Relaxed surfaces of Gd2Si4CN6 (P21/c)

Miller indices refer to the conventional cell with roughly a = 6.0 Å, b = 10.0 Å, c = 12.0 Å, beta = 119.6°. A slab's termination, or an adsorbate's site, needn't be the most stable one. Unless it was free, the lattice is the bulk crystal's, which may come from another functional.

A (010) slab (8 C, 16 Gd, 48 N and 32 Si atoms), relaxed in r2SCAN:
104
Lattice="5.9532 0 0 -0.046 10.3885 0 0 0 35.6924" pbc="T T F"
Si 4.41 2.6 8.112
N 3.829 1.05 8.293
N 0.093 2.821 8.258
N 3.391 3.871 8.477
Gd 1.534 1.009 8.675
Gd 4.142 6.062 8.977
Si 0.107 3.413 9.935
Si 4.404 0.741 9.957
C 1.609 7.723 9.959
N -0.044 10.358 10.027
N 0.019 5.123 10.115
Si 3.03 3.55 10.185
N 4.584 7.83 10.31
N 1.576 2.657 10.481
Si 0.123 8.689 10.559
N 3.05 10.268 10.633
Si 1.356 6.072 10.743
C 4.546 2.532 10.77
N 2.899 5.172 10.803
Si 3.053 8.539 10.778
Gd 1.416 0.779 12.051
Gd 4.52 6.235 12.335
N 0.326 8.947 12.326
N 0.937 6.266 12.452
N 3.033 8.177 12.514
Si 4.48 2.568 12.655
Si 1.429 7.82 13.063
N 2.881 2.248 13.243
N 4.947 4.113 13.275
N 5.584 1.451 13.43
Gd 1.375 4.21 13.486
Gd 4.49 9.567 13.74
Si 2.835 1.834 14.943
Si 4.491 4.373 14.943
N 2.974 5.248 14.918
C 1.357 7.848 14.941
N 2.811 0.123 15.082
Si 5.848 1.668 15.157
N 4.331 7.739 15.221
N 1.356 2.548 15.5
N 5.794 5.306 15.57
Si 2.867 6.866 15.562
N 0.012 0.05 15.802
C 4.339 2.658 15.778
Si 5.81 7.016 15.758
Si 1.494 9.574 15.759
Gd 1.525 4.382 16.964
Gd 4.353 9.375 17.247
N 2.62 6.647 17.289
N 1.96 9.315 17.424
N 5.862 7.395 17.466
Si 4.405 2.627 17.65
Si 1.503 7.761 18.041
N 0.046 2.993 18.226
N 3.947 1.074 18.267
Gd 1.555 1.014 18.445
N 3.287 3.742 18.403
Gd 4.382 6.007 18.728
Si 4.414 0.815 19.933
Si 0.097 3.373 19.934
C 1.568 7.73 19.914
N 5.896 10.339 19.89
Si 3.04 3.523 20.13
N 0.114 5.083 20.121
N 4.551 7.84 20.192
N 1.577 2.649 20.471
Si 0.059 8.721 20.535
N 3.096 10.266 20.61
Si 1.417 6.016 20.749
Si 3.072 8.554 20.748
C 4.551 2.54 20.751
N 2.933 5.14 20.774
Gd 1.418 0.821 21.951
Gd 4.532 6.179 22.206
N 0.323 8.938 22.262
N 0.96 6.275 22.416
N 3.026 8.141 22.449
Si 4.478 2.569 22.629
Si 1.427 7.821 23.037
N 2.874 2.212 23.177
N 4.97 4.123 23.24
N 5.581 1.442 23.366
Gd 1.387 4.154 23.356
Gd 4.491 9.61 23.641
Si 2.854 1.849 24.914
Si 4.551 4.316 24.949
N 3.008 5.217 24.889
C 1.361 7.857 24.922
N 2.857 0.121 25.059
Si 5.784 1.699 25.133
N 4.331 7.732 25.211
N 1.323 2.559 25.382
Si 2.877 6.839 25.507
N 5.888 5.266 25.576
N 5.952 0.031 25.665
C 4.298 2.665 25.732
Si 1.503 9.648 25.735
Si 5.8 6.976 25.757
Gd 1.763 4.327 26.715
Gd 4.373 9.38 27.017
N 2.516 6.518 27.215
N 5.814 7.568 27.433
N 2.078 9.338 27.399
Si 1.497 7.789 27.579

A (021) slab (12 C, 24 Gd, 72 N and 48 Si atoms), relaxed in r2SCAN:
156
Lattice="5.9532 0 0 -0.092 23.0415 0 0 0 30.2936" pbc="T T F"
C 5.137 17.068 8.005
N 0.092 14.419 8.079
Si 4.662 15.339 8.088
N 3.278 14.818 8.882
Gd 3.971 10.318 9.043
C 1.767 12.105 9.247
Si 0.259 13.211 9.286
Gd 1.288 16.113 9.314
N 4.991 19.764 9.29
Si 4.508 18.106 9.357
N 4.22 0.891 9.466
N 4.693 12.373 9.518
Gd 1.3 19.85 9.503
N 3.346 8.05 9.576
Si 3.181 13.255 9.644
Si 4.481 6.844 9.704
N 0.142 7.144 9.743
N 2.826 18.07 9.916
Si 2.908 0.091 10.198
Si 5.607 0.389 10.329
N 2.824 21.432 10.344
N 4.011 5.43 10.476
N 0.005 9.96 10.536
Gd 4.134 3.043 10.613
N 5.534 17.359 10.603
Si 4.398 20.663 10.612
N 1.967 3.31 10.738
Si 1.385 11.03 10.684
N 0.463 14.31 10.735
Gd 1.593 5.514 10.824
Si 0.131 8.334 11.049
N 5.591 21.872 10.958
N 2.908 10.23 11.162
Si 3.026 8.511 11.254
N 3.131 13.622 11.37
N 5.824 1.555 11.555
N 2.556 0.768 11.745
Si 2.787 18.362 11.668
Gd 4.539 15.453 11.765
N 1.301 19.288 11.841
Si 1.467 2.149 11.872
N 1.559 7.916 11.942
Gd 4.591 11.816 11.994
Si 1.5 13.617 11.951
Si 5.798 18.331 12.013
N 0.979 11.965 12.128
C 4.265 19.478 12.121
Si 4.439 5.932 12.186
C 4.557 7.846 12.179
Gd 1.424 21.57 12.51
N -0.014 5.19 12.572
N 2.796 16.903 12.566
N 3.083 5.354 13.049
N 0.037 17.219 13.343
Gd 4.378 0.731 13.375
C 1.547 2.816 13.644
C 1.384 14.45 13.632
Si 1.548 16.357 13.615
Si 0.049 3.969 13.81
N 4.996 10.339 13.794
Gd 1.451 10.46 13.849
Si 4.313 20.254 13.822
N 4.534 3.035 13.853
Si 4.537 8.674 13.88
N 4.354 14.478 13.943
Si 3.051 3.916 14.006
Gd 1.439 6.789 14.023
N 3.235 21.629 14.011
N -0.03 20.778 14.202
N 2.964 8.54 14.598
Si 2.897 13.818 14.613
Si 5.833 14.074 14.737
N 2.998 12.066 14.757
N 0.167 0.448 14.904
N 5.675 8.004 15.017
Gd 4.397 16.857 15.036
Si 1.424 1.608 15.118
N 3.825 19.152 15.061
Si 4.531 11.309 15.175
N 2.038 16.807 15.232
N 0.28 4.913 15.275
Gd 1.466 19.102 15.257
N 5.788 12.469 15.388
N 2.956 0.851 15.536
Si 0.03 21.885 15.556
N 2.99 4.377 15.694
Si 2.966 22.141 15.681
N -0.06 15.181 16.092
Gd 4.515 6.128 16.27
Si 2.904 9.002 16.287
N 2.628 14.33 16.282
Gd 4.504 2.457 16.443
Si 1.418 4.243 16.413
N 1.42 9.882 16.44
N 1.509 21.481 16.35
N 0.958 2.578 16.499
Si 5.905 8.948 16.482
Si 1.549 15.705 16.471
C 4.408 10.102 16.649
Si 4.315 19.601 16.679
C 4.479 21.508 16.661
Gd 1.577 12.186 16.917
N 5.826 18.739 16.951
N 2.871 7.563 17.244
N 0.015 7.728 17.721
N 3.067 19.055 17.727
Gd 4.439 14.389 17.783
C 1.398 5.071 18.113
Si 1.516 6.986 18.107
N 4.976 0.953 18.165
C 1.598 16.481 18.172
Gd 1.364 1.102 18.298
Si 0.065 17.628 18.28
Si 4.363 22.342 18.342
N 4.395 5.002 18.351
Si 4.488 10.769 18.421
N 3.398 12.149 18.548
N 4.562 16.671 18.453
Gd 1.324 20.506 18.528
Si 3.076 17.596 18.626
N 0.13 11.363 18.738
N 2.732 22.337 18.923
Si 2.928 4.407 19.039
N 3.046 2.687 19.13
Si 5.823 4.583 19.244
N 0.271 14.087 19.336
Gd 4.361 7.403 19.468
Si 4.569 1.888 19.609
N 3.987 9.607 19.554
N 5.4 21.649 19.558
Gd 1.82 9.874 19.678
Si 1.465 15.295 19.682
N 0.329 18.6 19.69
N -0.004 2.958 19.757
N 1.943 7.487 19.817
N 3.038 14.526 19.949
Si 0.347 12.528 19.964
Si 3.046 12.826 20.096
N 3.037 17.889 20.378
N 5.812 5.773 20.55
Si 1.474 6.074 20.589
Si 2.681 22.704 20.649
N 2.608 4.867 20.717
N 1.262 0.544 20.775
N 1.734 12.025 20.827
Gd 4.563 16.108 20.79
Si 1.355 17.853 20.937
C 4.188 0.813 21.046
N 0.872 16.195 21.004
Gd 4.575 19.846 20.979
Si 5.604 22.748 21.007
Gd 1.983 2.599 21.249
N 2.585 21.141 21.411
Si 1.201 20.62 22.205
N 5.771 21.54 22.214
C 0.726 18.892 22.288
